Relaxed structures from a DFT study of these cases:
- tetrakis(dimethylamido)hafnium adsorbed on a full inhibitor layer of butyl(dimethylamino)dimethylsilane (bound by SiMe2(nBu)(NMe2) + H* → SiC6H15* + C2H7N; 2.1 per nm²) on amorphous SiO2 with 4.1 OH per nm²
- the reaction O-H* + Hf(NMe2)4 → O-Hf(NMe2)3* + HNMe2 (Hf(NMe2)4 = tetrakis(dimethylamido)hafnium) at a full inhibitor layer of butyl(dimethylamino)dimethylsilane (bound by SiMe2(nBu)(NMe2) + H* → SiC6H15* + C2H7N; 2.1 per nm²) on amorphous SiO2 with 4.1 OH per nm²
- the reaction O-[C6H15Si]* + Hf(NMe2)4 → O-Hf(NMe2)3* + [C6H15Si]NMe2 (Hf(NMe2)4 = tetrakis(dimethylamido)hafnium) at a full inhibitor layer of butyl(dimethylamino)dimethylsilane (bound by SiMe2(nBu)(NMe2) + H* → SiC6H15* + C2H7N; 2.1 per nm²) on amorphous SiO2 with 4.1 OH per nm²
- tetrakis(dimethylamido)hafnium adsorbed on a full inhibitor layer of butyl(dimethylamino)dimethylsilane (bound by SiMe2(nBu)(NMe2) + H* → SiC6H15* + C2H7N; 2.1 per nm²), less one molecule per cell, on amorphous SiO2 with 4.1 OH per nm²
- the reaction O-H* + Hf(NMe2)4 → O-Hf(NMe2)3* + HNMe2 (Hf(NMe2)4 = tetrakis(dimethylamido)hafnium) at a full inhibitor layer of butyl(dimethylamino)dimethylsilane (bound by SiMe2(nBu)(NMe2) + H* → SiC6H15* + C2H7N; 2.1 per nm²), less one molecule per cell, on amorphous SiO2 with 4.1 OH per nm²
- the reaction O-[C6H15Si]* + Hf(NMe2)4 → O-Hf(NMe2)3* + [C6H15Si]NMe2 (Hf(NMe2)4 = tetrakis(dimethylamido)hafnium) at a full inhibitor layer of butyl(dimethylamino)dimethylsilane (bound by SiMe2(nBu)(NMe2) + H* → SiC6H15* + C2H7N; 2.1 per nm²), less one molecule per cell, on amorphous SiO2 with 4.1 OH per nm²

They can include metastable forms and reference structures, such as a clean host or a free molecule. Learned potentials proposed many of the starting structures, and made any amorphous part.

A molecule (C8H21NSi), relaxed in r2SCAN+rVV10:
31
C8H21NSi
Si 0.653 0.574 -0.491
C 0.39 -0.464 -2.026
H 1.255 -1.115 -2.176
H -0.495 -1.099 -1.971
H 0.304 0.162 -2.917
C 2.114 1.707 -0.816
H 1.962 2.309 -1.716
H 3.038 1.138 -0.953
H 2.277 2.395 0.018
C -0.082 -3.269 0.367
C -0.887 -2.11 0.94
C -0.058 -1.137 1.776
C 1.093 -0.454 1.025
H 0.432 -3.817 1.161
H 0.675 -2.925 -0.34
H -0.724 -3.975 -0.162
H -1.691 -2.507 1.568
H -1.38 -1.56 0.132
H 0.343 -1.674 2.645
H -0.728 -0.369 2.173
H 1.634 0.199 1.72
H 1.837 -1.196 0.711
C -0.842 2.311 1.009
N -0.804 1.446 -0.152
C -1.738 1.864 -1.174
H -0.604 3.358 0.763
H -1.838 2.301 1.469
H -0.127 1.977 1.764
H -2.759 1.883 -0.773
H -1.726 1.171 -2.015
H -1.523 2.874 -1.561

A slab (C20H64HfN4O60Si31), relaxed in r2SCAN+rVV10 with the first 34 atoms held:
180
Lattice="12.0481 0 0 -0.1842 12.0409 0 0 0 30" pbc="T T F"
H 6.495 8.504 6
H 1.397 2.37 6.221
H 5.891 4.253 6.189
H 11.44 11.547 6.236
O 0.269 11.591 6.618
O 0.771 2.226 6.933
O 8.161 3.645 7.092
H 10.633 4.226 7.212
Si 6.606 3.958 7.436
Si 6.571 8.685 7.449
Si 0.771 0.764 7.654
O 7.192 10.182 7.744
H 2.94 4.14 7.884
Si 9.444 3.98 8.027
O 5.941 2.668 8.148
O 7.549 7.546 8.092
O 5.076 8.57 8.086
O 2.237 0.405 8.21
O 6.488 5.182 8.481
O 9.145 0.083 8.704
O 11.695 0.874 8.784
O 9.067 5.368 8.81
O 3.884 10.753 8.875
O 9.703 2.679 8.951
Si 7.654 6.183 8.968
Si 7.948 10.878 9.001
Si 3.326 0.06 9.346
Si 10.2 1.178 9.301
Si 4.285 9.267 9.312
O 8.806 9.659 9.647
O 2.968 8.441 9.835
O 6.863 11.426 10.101
O 5.329 9.28 10.562
O 2.308 11.819 10.685
Si 3.018 4.299 9.332
O 3.014 5.893 9.483
O 4.475 1.161 9.661
Si 5.368 2.512 9.667
O 4.386 3.743 9.992
O 1.801 3.597 10.141
O 7.325 6.449 10.529
Si 2.843 7.029 10.588
O 6.552 2.619 10.791
O 10.339 1.079 10.899
Si 9.19 9.475 11.216
O 1.397 6.815 11.292
O 11.727 3.264 11.533
O 10.664 10.031 11.471
O 4.123 7.041 11.599
Si 1.296 3.323 11.658
O 9.014 7.964 11.742
Si 7.094 11.485 11.707
Si 10.487 2.317 11.931
O 9.062 3.154 11.86
Si 4.965 8.408 11.919
O 7.979 0.846 12.029
Si 7.601 2.407 12.011
Si 7.665 7.088 11.971
Si 2 0.302 12.131
O 8.145 10.335 12.108
O 1.964 1.935 12.199
O 0.31 11.839 12.33
O 6.409 7.982 12.505
O 1.678 4.594 12.62
O 5.853 11.359 12.735
Si 1.146 6.134 12.752
Si 11.417 10.619 12.775
O 3.983 9.285 12.85
O 7.948 5.984 13.097
O 11.68 6.154 13.348
O 0.276 9.374 13.265
O 2.739 11.64 13.265
O 10.787 1.8 13.413
O 7.069 2.736 13.502
H 9.326 3.883 13.625
O 1.914 7.182 13.747
O 10.351 11.23 13.847
H 3.711 2.738 13.94
Si 3.362 10.3 13.95
Si 1.127 8.502 14.332
H 7.892 10.203 14.265
Si 5.953 11.297 14.391
Si 10.342 0.696 14.515
O 9.286 4.239 14.523
Si 8.558 5.688 14.571
H 4.677 6.542 14.726
O 8.781 1.019 14.816
Si 7.398 1.877 14.878
H 3.96 4.166 14.943
Si 11.291 6.523 14.913
H 5.54 8.079 14.936
O 2.269 9.511 14.863
O 7.131 10.287 14.851
O 4.548 10.732 14.943
O 6.26 0.735 14.997
C 3.654 3.115 14.963
H 1.536 3.552 14.976
O 9.691 6.795 14.967
O 0.026 7.902 15.36
H 1.925 1.923 15.465
C 2.258 2.963 15.549
C 5.066 7.249 15.463
H 4.388 2.564 15.558
O 7.422 5.628 15.706
O 11.283 0.841 15.792
O 11.78 5.344 15.869
H 4.215 7.655 16.018
H 7.389 3.759 16.073
O 7.265 2.804 16.181
H 2.067 11.575 16.278
H 9.292 10.789 16.457
Si 6.291 6.469 16.617
H 11.121 0.347 16.669
H 7.685 8.47 16.871
C 2.196 3.386 17.013
H 5.088 4.416 17.046
H 0.204 2.526 17.101
H 2.607 4.4 17.104
H 10.537 9.723 17.115
H 2.862 9.26 17.233
C 2.062 11.854 17.337
H 1.519 0.629 17.444
C 9.8 10.49 17.385
H 9.619 3.848 17.481
Si 11.847 4.897 17.466
H 3.237 0.224 17.583
H 9.078 0.979 17.618
H 2.875 2.75 17.593
C 0.772 3.322 17.594
C 7.201 7.782 17.568
C 5.481 5.196 17.709
H 9.502 5.554 17.927
H 1.645 6.458 17.995
H 9.033 10.026 18.018
N 10.443 11.627 18.043
C 10.098 4.647 18.054
H 4.598 5.651 18.176
H 7.962 7.363 18.23
H 6.509 8.37 18.179
C 2.707 9.693 18.228
N 1.712 10.742 18.203
H 0.094 7.218 18.339
H 7.334 4.267 18.354
C 0.645 6.276 18.4
C 9.634 0.57 18.472
H 5.524 2.595 18.56
H 3.68 10.076 18.571
H 0.795 3.061 18.66
C 6.364 4.547 18.778
H 2.396 8.891 18.902
H 10.127 1.404 18.977
H 10.058 4.372 19.112
H 8.896 0.133 19.161
Hf 0.024 11.079 19.246
C 5.735 3.294 19.378
H 0.757 6.019 19.457
H 6.581 5.27 19.574
H 2.506 1.197 19.846
H 4.767 3.549 19.826
H 9.653 8.896 19.781
H 7.595 2.358 19.959
H 10.669 7.553 20.321
C 6.634 2.623 20.407
N 11.589 9.455 20.358
N 0.611 0.582 20.504
C 10.427 8.611 20.496
C 1.811 1.371 20.67
H 1.586 2.448 20.697
H 6.187 1.708 20.801
H 0.956 8.099 21.169
H 1.438 9.799 21.214
H 6.833 3.288 21.252
C 0.579 9.121 21.316
H 10.809 0.202 21.439
H 9.994 8.682 21.506
C 11.696 0.834 21.558
H 2.331 1.13 21.61
H 11.353 1.88 21.551
H 0.223 9.205 22.353
H 0.065 0.631 22.557

A slab (C20H64HfN4O60Si31), relaxed in r2SCAN+rVV10 with the first 34 atoms held:
180
Lattice="12.0481 0 0 -0.1842 12.0409 0 0 0 30" pbc="T T F"
H 6.495 8.504 6
H 1.397 2.37 6.221
H 5.891 4.253 6.189
H 11.44 11.547 6.236
O 0.269 11.591 6.618
O 0.771 2.226 6.933
O 8.161 3.645 7.092
H 10.633 4.226 7.212
Si 6.606 3.958 7.436
Si 6.571 8.685 7.449
Si 0.771 0.764 7.654
O 7.192 10.182 7.744
H 2.94 4.14 7.884
Si 9.444 3.98 8.027
O 5.941 2.668 8.148
O 7.549 7.546 8.092
O 5.076 8.57 8.086
O 2.237 0.405 8.21
O 6.488 5.182 8.481
O 9.145 0.083 8.704
O 11.695 0.874 8.784
O 9.067 5.368 8.81
O 3.884 10.753 8.875
O 9.703 2.679 8.951
Si 7.654 6.183 8.968
Si 7.948 10.878 9.001
Si 3.326 0.06 9.346
Si 10.2 1.178 9.301
Si 4.285 9.267 9.312
O 8.806 9.659 9.647
O 2.968 8.441 9.835
O 6.863 11.426 10.101
O 5.329 9.28 10.562
O 2.308 11.819 10.685
Si 3.026 4.3 9.332
O 3.02 5.894 9.48
O 4.474 1.163 9.662
Si 5.37 2.512 9.667
O 4.394 3.746 9.992
O 1.813 3.595 10.145
O 7.312 6.455 10.524
Si 2.842 7.028 10.586
O 6.557 2.615 10.787
O 10.345 1.075 10.899
Si 9.187 9.475 11.219
O 1.392 6.802 11.283
O 11.736 3.256 11.52
O 10.661 10.027 11.494
O 4.118 7.045 11.601
Si 1.303 3.32 11.658
O 9.005 7.963 11.736
Si 7.098 11.491 11.706
O 9.074 3.163 11.829
Si 10.49 2.321 11.921
Si 4.962 8.41 11.922
O 7.993 0.849 12.022
Si 7.619 2.411 11.995
Si 7.654 7.09 11.966
Si 2.001 0.298 12.133
O 8.142 10.336 12.11
O 1.97 1.933 12.207
O 0.308 11.84 12.336
O 6.402 7.982 12.514
O 1.663 4.589 12.628
O 5.855 11.376 12.731
Si 1.144 6.136 12.751
Si 11.411 10.627 12.795
O 3.988 9.285 12.862
O 7.933 5.974 13.079
O 0.264 9.388 13.31
O 2.734 11.631 13.269
O 10.773 1.82 13.411
H 4.807 3.614 13.449
O 11.691 6.151 13.368
O 7.111 2.754 13.486
H 9.327 3.914 13.627
O 1.926 7.197 13.723
H 3.886 5.067 13.818
O 10.345 11.252 13.862
Si 3.368 10.3 13.961
C 4.409 4.218 14.264
Si 1.141 8.5 14.345
H 7.92 10.273 14.299
Si 5.955 11.334 14.388
Si 10.329 0.722 14.52
H 2.848 2.76 14.542
O 9.283 4.274 14.522
Si 8.562 5.727 14.553
O 8.769 1.038 14.828
H 5.265 4.611 14.815
Si 7.393 1.908 14.874
Si 11.273 6.535 14.925
O 9.683 6.861 14.9
O 2.284 9.507 14.883
O 7.148 10.354 14.87
O 4.558 10.75 14.939
O 6.234 0.783 14.975
H 5.719 8.2 15.129
C 3.48 3.406 15.159
H 4.544 6.887 15.34
H 2.098 5.012 15.354
O 0.064 7.875 15.383
O 7.442 5.693 15.704
O 11.267 0.893 15.798
H 4.07 2.735 15.794
O 11.625 5.355 15.92
C 5.244 7.544 15.861
C 2.568 4.276 16.017
H 1.047 2.732 16.096
H 7.412 3.792 16.064
O 7.24 2.844 16.167
H 10.495 10.094 16.286
H 1.473 11.862 16.361
H 4.669 8.181 16.539
H 11.135 0.361 16.65
H 2.978 0.958 16.637
H 3.161 4.862 16.727
C 1.478 3.493 16.76
Si 6.54 6.599 16.791
H 3.057 11.273 16.914
C 2.508 0.04 17.011
H 8.113 8.489 16.961
H 10.118 3.18 17.11
H 8.699 11.644 17.163
Si 0.07 4.585 17.298
H 5.32 4.571 17.298
H -0.099 9.881 17.261
C 10.877 10.104 17.317
H 1.897 2.936 17.608
C 7.717 7.749 17.66
C 10.649 3.646 17.944
C 5.805 5.323 17.935
H 10.395 9.279 17.859
H 1.445 6.502 18.049
N 10.648 11.397 17.964
H 8.56 7.203 18.093
C 9.226 11.671 18.127
H 7.715 4.358 18.274
N 2.076 0.188 18.385
H 9.956 4.314 18.462
H 5 5.77 18.531
C 0.632 5.914 18.485
H 7.215 8.29 18.467
H 9.265 0.621 18.561
H 10.936 2.855 18.642
H 5.949 2.682 18.678
H 11.863 6.605 18.712
C 6.819 4.625 18.845
H 8.739 10.927 18.775
H 3.572 1.555 19.006
H 3.814 11.887 19.208
C 3.167 0.565 19.262
Hf 0.144 11.823 19.287
H 0.988 5.495 19.43
C 6.279 3.349 19.481
H 7.155 5.315 19.628
H 8.207 2.412 19.733
H 1.285 2.677 20.048
H 5.392 3.585 20.081
H 1.528 8.336 20.194
H 2.46 9.842 20.181
H 2.838 0.607 20.309
C 7.324 2.645 20.334
N 0.387 10.108 20.354
N 11.813 1.305 20.518
H 11.159 8.431 20.542
C 1.589 9.349 20.619
H 10.346 9.995 20.624
H 11.874 3.406 20.728
H 6.948 1.71 20.756
C 0.488 2.53 20.782
C 11.263 9.464 20.909
H 10.174 0.198 21.247
H 7.65 3.279 21.164
H 9.998 1.947 21.394
C 10.723 1.123 21.457
H 1.772 9.236 21.699
H 0.944 2.53 21.784
H 11.29 9.42 22.009
H 11.077 1.069 22.497

A slab (C20H64HfN4O60Si31), relaxed in r2SCAN+rVV10 with the first 34 atoms held:
180
Lattice="12.0481 0 0 -0.1842 12.0409 0 0 0 30" pbc="T T F"
H 6.495 8.504 6
H 1.397 2.37 6.221
H 5.891 4.253 6.189
H 11.44 11.547 6.236
O 0.269 11.591 6.618
O 0.771 2.226 6.933
O 8.161 3.645 7.092
H 10.633 4.226 7.212
Si 6.606 3.958 7.436
Si 6.571 8.685 7.449
Si 0.771 0.764 7.654
O 7.192 10.182 7.744
H 2.94 4.14 7.884
Si 9.444 3.98 8.027
O 5.941 2.668 8.148
O 7.549 7.546 8.092
O 5.076 8.57 8.086
O 2.237 0.405 8.21
O 6.488 5.182 8.481
O 9.145 0.083 8.704
O 11.695 0.874 8.784
O 9.067 5.368 8.81
O 3.884 10.753 8.875
O 9.703 2.679 8.951
Si 7.654 6.183 8.968
Si 7.948 10.878 9.001
Si 3.326 0.06 9.346
Si 10.2 1.178 9.301
Si 4.285 9.267 9.312
O 8.806 9.659 9.647
O 2.968 8.441 9.835
O 6.863 11.426 10.101
O 5.329 9.28 10.562
O 2.308 11.819 10.685
Si 3.024 4.301 9.332
O 3.013 5.895 9.48
O 4.474 1.164 9.662
Si 5.369 2.512 9.668
O 4.393 3.748 9.993
O 1.811 3.594 10.142
O 7.313 6.456 10.524
Si 2.84 7.029 10.587
O 6.555 2.617 10.79
O 10.345 1.073 10.899
Si 9.188 9.474 11.219
O 1.392 6.808 11.289
O 11.734 3.254 11.519
O 10.663 10.026 11.489
O 4.119 7.044 11.6
Si 1.3 3.32 11.657
O 9.007 7.962 11.738
Si 7.098 11.489 11.705
O 9.074 3.162 11.827
Si 10.489 2.319 11.921
Si 4.961 8.41 11.922
O 7.992 0.848 12.021
Si 7.62 2.411 11.996
Si 7.653 7.09 11.966
Si 2.002 0.299 12.133
O 8.145 10.337 12.109
O 1.97 1.934 12.204
O 0.309 11.84 12.336
O 6.401 7.984 12.514
O 1.658 4.59 12.626
O 5.856 11.371 12.731
Si 1.142 6.137 12.754
Si 11.415 10.623 12.791
O 3.983 9.285 12.858
O 7.93 5.974 13.08
O 0.272 9.384 13.299
O 2.737 11.634 13.27
O 10.772 1.816 13.411
H 4.793 3.534 13.441
O 11.688 6.152 13.37
O 7.117 2.751 13.49
H 9.33 3.913 13.629
O 1.925 7.194 13.73
H 3.881 4.999 13.785
O 10.349 11.246 13.861
Si 3.367 10.3 13.96
C 4.395 4.153 14.245
Si 1.14 8.501 14.345
H 7.934 10.288 14.321
Si 5.956 11.329 14.388
Si 10.332 0.716 14.519
H 2.813 2.719 14.531
O 9.284 4.274 14.524
Si 8.557 5.725 14.555
O 8.771 1.027 14.829
H 5.25 4.547 14.797
Si 7.397 1.901 14.876
Si 11.269 6.538 14.927
O 9.678 6.86 14.904
O 2.283 9.507 14.882
O 7.146 10.347 14.874
O 4.56 10.745 14.937
O 6.236 0.779 14.976
C 3.455 3.359 15.145
H 5.684 8.186 15.104
H 2.089 4.981 15.335
H 4.54 6.837 15.26
O 0.055 7.884 15.38
O 7.437 5.687 15.705
O 11.274 0.888 15.794
H 4.037 2.682 15.783
C 5.205 7.506 15.811
O 11.626 5.364 15.925
C 2.555 4.243 16.001
H 1.018 2.717 16.089
H 7.423 3.781 16.075
O 7.247 2.834 16.172
H 10.373 10.138 16.329
H 1.454 11.76 16.404
H 4.592 8.117 16.48
H 2.942 0.891 16.621
H 11.137 0.378 16.658
H 3.157 4.827 16.706
C 1.461 3.472 16.751
Si 6.501 6.587 16.77
H 8.031 8.512 16.946
H 3.051 11.222 16.973
C 2.304 12.023 17.039
H 10.133 3.147 17.104
H 8.681 11.804 17.205
H 5.302 4.545 17.282
Si 0.067 4.578 17.297
H 11.838 9.871 17.274
C 10.779 10.141 17.351
H 1.881 2.912 17.595
C 7.641 7.769 17.647
C 10.637 3.646 17.936
C 5.766 5.312 17.916
H 10.273 9.344 17.912
N 10.62 11.449 17.99
H 1.479 6.46 18.064
H 8.488 7.245 18.099
C 9.214 11.793 18.166
H 7.677 4.364 18.296
N 2.057 0.181 18.406
H 9.923 4.323 18.413
H 7.114 8.306 18.44
H 4.946 5.756 18.494
C 0.646 5.894 18.491
H 9.307 0.746 18.609
H 5.926 2.683 18.718
H 10.914 2.88 18.666
H 11.892 6.605 18.709
H 8.693 11.069 18.811
C 6.774 4.639 18.853
H 3.548 1.573 18.989
C 3.143 0.59 19.276
Hf 0.122 11.85 19.314
H 3.791 11.912 19.253
H 0.981 5.467 19.44
C 6.232 3.374 19.511
H 7.097 5.348 19.625
H 8.163 2.461 19.831
H 1.28 2.715 20.044
H 5.33 3.618 20.085
H 2.406 9.877 20.239
H 2.804 0.668 20.318
H 1.486 8.364 20.283
C 7.264 2.703 20.406
N 0.33 10.129 20.38
N 11.82 1.343 20.543
H 11.103 8.452 20.57
H 10.289 10.018 20.633
H 11.868 3.448 20.725
C 1.535 9.389 20.681
H 6.887 1.776 20.843
C 0.489 2.575 20.786
C 11.202 9.488 20.93
H 7.566 3.362 21.226
H 10.206 0.223 21.305
H 10.004 1.973 21.426
C 10.742 1.16 21.495
H 0.952 2.592 21.786
H 1.705 9.308 21.767
H 11.221 9.453 22.03
H 11.107 1.127 22.533

A slab (C12H40O60Si31), relaxed in r2SCAN+rVV10 with the first 34 atoms held:
143
Lattice="12.0481 0 0 -0.1842 12.0409 0 0 0 30" pbc="T T F"
H 6.495 8.504 6
H 1.397 2.37 6.221
H 5.891 4.253 6.189
H 11.44 11.547 6.235
O 0.269 11.591 6.618
O 0.771 2.226 6.933
O 8.161 3.645 7.092
H 10.633 4.226 7.212
Si 6.606 3.958 7.436
Si 6.571 8.685 7.449
Si 0.771 0.764 7.654
O 7.192 10.182 7.744
H 2.94 4.14 7.884
Si 9.444 3.98 8.027
O 5.941 2.668 8.148
O 7.549 7.546 8.092
O 5.076 8.57 8.086
O 2.237 0.405 8.21
O 6.488 5.182 8.481
O 9.145 0.083 8.704
O 11.695 0.874 8.784
O 9.067 5.368 8.81
O 3.884 10.753 8.875
O 9.703 2.679 8.951
Si 7.654 6.183 8.968
Si 7.948 10.878 9.001
Si 3.326 0.06 9.346
Si 10.2 1.178 9.301
Si 4.285 9.267 9.312
O 8.806 9.659 9.647
O 2.968 8.441 9.835
O 6.863 11.426 10.101
O 5.329 9.28 10.562
O 2.308 11.819 10.685
Si 3.025 4.303 9.331
O 3.018 5.895 9.486
O 4.474 1.163 9.662
Si 5.369 2.512 9.667
O 4.393 3.746 9.992
O 1.811 3.598 10.141
O 7.313 6.454 10.524
Si 2.841 7.031 10.592
O 6.554 2.614 10.791
O 10.349 1.075 10.898
Si 9.185 9.474 11.219
O 1.395 6.808 11.295
O 11.737 3.264 11.523
O 10.659 10.027 11.492
O 4.118 7.05 11.605
Si 1.305 3.325 11.656
O 9.005 7.963 11.736
Si 7.096 11.491 11.706
O 9.075 3.164 11.819
Si 10.491 2.327 11.912
Si 4.963 8.414 11.927
O 7.997 0.847 12.023
Si 7.622 2.41 11.994
Si 7.655 7.088 11.967
Si 2.001 0.299 12.132
O 8.142 10.337 12.11
O 1.964 1.933 12.199
O 0.307 11.839 12.335
O 6.404 7.983 12.514
O 1.671 4.591 12.626
O 5.853 11.38 12.73
Si 1.153 6.137 12.764
Si 11.421 10.617 12.789
O 3.994 9.291 12.871
O 7.941 5.974 13.08
H 4.819 3.606 13.332
O 0.275 9.379 13.297
O 2.734 11.635 13.265
O 10.77 1.815 13.404
O 11.704 6.141 13.391
O 7.131 2.753 13.49
H 9.333 3.917 13.609
O 1.934 7.2 13.736
H 3.945 5.072 13.754
O 10.357 11.24 13.868
Si 3.366 10.309 13.968
C 4.448 4.196 14.17
H 7.894 10.242 14.277
H 2.831 2.798 14.421
Si 1.146 8.505 14.352
Si 5.949 11.336 14.389
Si 10.313 0.71 14.488
O 9.308 4.271 14.506
Si 8.576 5.719 14.551
H 5.318 4.551 14.724
O 8.773 1.023 14.844
Si 7.398 1.907 14.881
Si 11.284 6.538 14.946
O 9.693 6.852 14.906
O 2.279 9.521 14.888
O 7.137 10.347 14.863
O 4.55 10.767 14.946
O 6.24 0.786 14.971
C 3.503 3.387 15.05
H 5.683 8.136 15.101
H 2.2 5.048 15.335
H 4.539 6.812 15.392
O 0.061 7.891 15.386
H 4.067 2.663 15.649
O 7.455 5.674 15.7
O 11.28 0.911 15.769
C 5.241 7.499 15.869
H 1.066 2.786 16.003
C 2.648 4.263 15.957
O 11.638 5.373 15.96
H 7.406 3.799 16.063
O 7.261 2.846 16.17
H 4.676 8.15 16.541
H 11.107 0.415 16.57
C 1.542 3.497 16.69
H 3.28 4.792 16.679
Si 6.582 6.609 16.792
H 8.129 8.532 16.846
Si 0.201 4.629 17.307
H 10.301 3.127 17.36
H 5.389 4.594 17.424
H 1.96 2.895 17.504
C 7.767 7.808 17.579
H 1.684 6.51 17.929
C 5.909 5.365 18.007
H 8.63 7.292 18.006
C 10.841 3.715 18.107
H 7.801 4.345 18.267
C 0.886 5.954 18.426
H 7.276 8.365 18.381
H 10.131 4.405 18.57
H 5.139 5.836 18.63
H 0.114 6.67 18.715
H 11.195 3.036 18.886
C 6.968 4.696 18.886
H 5.987 2.798 18.964
H 1.3 5.522 19.34
H 7.395 5.43 19.58
C 6.432 3.505 19.671
H 8.303 2.431 19.829
H 5.622 3.841 20.328
C 7.513 2.807 20.484
H 7.113 1.962 21.046
H 7.976 3.493 21.198

A slab (C12H40O60Si31), relaxed in r2SCAN+rVV10 with the first 34 atoms held:
143
Lattice="12.0481 0 0 -0.1842 12.0409 0 0 0 30" pbc="T T F"
H 6.495 8.504 6
H 1.397 2.37 6.221
H 5.891 4.253 6.189
H 11.44 11.547 6.236
O 0.269 11.591 6.618
O 0.771 2.226 6.933
O 8.161 3.645 7.092
H 10.633 4.226 7.212
Si 6.606 3.958 7.436
Si 6.571 8.685 7.449
Si 0.771 0.764 7.654
O 7.192 10.182 7.744
H 2.94 4.14 7.884
Si 9.444 3.98 8.027
O 5.941 2.668 8.148
O 7.549 7.546 8.092
O 5.076 8.57 8.086
O 2.237 0.405 8.21
O 6.488 5.182 8.481
O 9.145 0.083 8.704
O 11.695 0.874 8.784
O 9.067 5.368 8.81
O 3.884 10.753 8.875
O 9.703 2.679 8.951
Si 7.654 6.183 8.968
Si 7.948 10.878 9.001
Si 3.326 0.06 9.346
Si 10.2 1.178 9.301
Si 4.285 9.267 9.312
O 8.806 9.659 9.647
O 2.968 8.441 9.835
O 6.863 11.426 10.101
O 5.329 9.28 10.562
O 2.308 11.819 10.685
Si 3.02 4.299 9.335
O 3.014 5.894 9.477
O 4.475 1.163 9.663
Si 5.369 2.514 9.667
O 4.391 3.747 9.992
O 1.813 3.6 10.161
O 7.315 6.458 10.523
Si 2.85 7.026 10.587
O 6.559 2.626 10.784
O 10.345 1.079 10.899
Si 9.188 9.474 11.217
O 1.415 6.799 11.308
O 10.668 10.019 11.47
O 11.746 3.254 11.555
O 4.136 7.042 11.588
Si 1.315 3.318 11.681
O 9.008 7.966 11.742
Si 7.093 11.491 11.706
Si 10.495 2.316 11.931
O 9.076 3.155 11.855
Si 4.97 8.409 11.923
O 7.981 0.852 12.021
Si 7.61 2.416 12.003
Si 7.663 7.083 11.968
Si 2.003 0.295 12.133
O 8.15 10.344 12.109
O 1.983 1.928 12.217
O 0.303 11.848 12.322
O 6.409 7.974 12.52
O 1.693 4.581 12.655
O 5.848 11.365 12.726
Si 1.162 6.124 12.771
Si 11.438 10.604 12.762
O 3.994 9.264 12.879
O 7.952 5.956 13.066
O 0.323 9.379 13.243
O 11.691 6.15 13.347
O 2.726 11.608 13.259
O 10.781 1.785 13.417
O 7.082 2.754 13.492
H 9.344 3.883 13.644
H 4.929 5.782 13.711
O 1.927 7.175 13.766
O 10.372 11.196 13.856
Si 3.365 10.29 13.969
H 7.885 10.221 14.248
Si 1.141 8.501 14.337
H 5.026 4.179 14.445
Si 5.947 11.326 14.387
Si 10.302 0.663 14.477
H 3.482 2.225 14.474
O 9.29 4.246 14.537
C 4.778 5.224 14.637
Si 8.548 5.694 14.555
O 8.757 0.999 14.775
Si 7.39 1.884 14.867
H 3.712 5.275 14.873
Si 11.277 6.536 14.903
O 9.68 6.807 14.924
O 2.276 9.507 14.894
O 7.152 10.362 14.856
O 4.549 10.751 14.943
O 6.223 0.777 14.97
H 1.123 2.477 15.329
O 0.008 7.924 15.338
H 5.83 8.273 15.308
C 3.245 2.126 15.535
H 2.058 3.923 15.627
O 7.411 5.666 15.679
O 11.21 0.823 15.804
H 3.158 1.06 15.758
C 1.969 2.867 15.905
O 11.754 5.377 15.888
Si 5.788 5.918 16.033
H 4.102 2.501 16.1
H 7.62 3.697 16.133
O 7.283 2.794 16.181
C 5.513 7.741 16.207
H 11.329 0.064 16.377
H 4.451 7.954 16.364
H 6.068 8.171 17.043
H 2.427 5.882 17.125
H 11.547 2.84 17.309
C 1.658 2.746 17.393
H 5.33 3.96 17.45
Si 0.088 5.183 17.498
C 5.479 5.027 17.644
H 1.669 1.683 17.661
H 1.466 7.232 17.74
C 0.319 3.363 17.815
C 1.642 6.158 17.835
H 2.477 3.205 17.962
H 4.531 5.4 18.052
H 10.489 6.886 18.245
H 7.529 4.806 18.283
H 9.792 5.266 18.271
C 10.698 5.84 18.485
C 6.589 5.202 18.683
H 2.024 5.966 18.841
H 0.163 3.202 18.889
H 6.771 6.267 18.872
H 10.882 5.776 19.56
H 6.103 3.443 19.807
C 6.294 4.502 20.005
H 5.368 4.908 20.427
H 8.354 4.219 20.61
C 7.431 4.646 21.008
H 7.626 5.697 21.232
H 7.207 4.14 21.948
